Relaxed crystal structures

ThPd5 (P6/mmm), relaxed in r2SCAN:
{"group": "P6/mmm", "cell": {"a": 5.277, "c": 4.509}, "sites": [["Th", "1a", 0, 0, 0], ["Pd", "2c", "1/3", "2/3", 0], ["Pd", "3g", 0.5, 0, 0.5]]}

LaPd3Be2 (P6/mmm), relaxed in PBEsol:
{"group": "P6/mmm", "cell": {"a": 5.483, "c": 3.508}, "sites": [["La", "1a", 0, 0, 0], ["Be", "2c", "1/3", "2/3", 0], ["Pd", "3g", 0.5, 0, 0.5]]}

BaPd3Zn2 (P6/mmm), relaxed in PBEsol:
{"group": "P6/mmm", "cell": {"a": 5.683, "c": 3.951}, "sites": [["Ba", "1a", 0, 0, 0], ["Zn", "2c", "1/3", "2/3", 0], ["Pd", "3g", 0.5, 0, 0.5]]}

SrPd3Zn2 (P6/mmm), relaxed in PBEsol:
{"group": "P6/mmm", "cell": {"a": 5.61, "c": 3.928}, "sites": [["Sr", "1a", 0, 0, 0], ["Zn", "2c", "1/3", "2/3", 0], ["Pd", "3g", 0.5, 0, 0.5]]}

CaPd3Zn2 (P6/mmm), relaxed in PBEsol:
{"group": "P6/mmm", "cell": {"a": 5.532, "c": 3.916}, "sites": [["Ca", "1a", 0, 0, 0], ["Zn", "2c", "1/3", "2/3", 0], ["Pd", "3g", 0.5, 0, 0.5]]}

BaPd3Zn2 (Cmmm), relaxed in r2SCAN:
{"group": "Cmmm", "cell": {"a": 5.438, "b": 9.932, "c": 4.243}, "sites": [["Ba", "2a", 0, 0, 0], ["Pd", "4i", 0, 0.3144, 0], ["Pd", "2c", 0.5, 0, 0.5], ["Zn", "4f", 0.25, 0.25, 0.5]]}

BaPd3Zn2 (P6/mmm), relaxed in r2SCAN:
{"group": "P6/mmm", "cell": {"a": 9.828, "c": 4.128}, "sites": [["Ba", "1a", 0, 0, 0], ["Ba", "2d", "1/3", "2/3", 0.5], ["Zn", "6l", 0.1813, 0.3626, 0], ["Pd", "3f", 0.5, 0, 0], ["Pd", "6k", 0.3012, 0, 0.5]]}
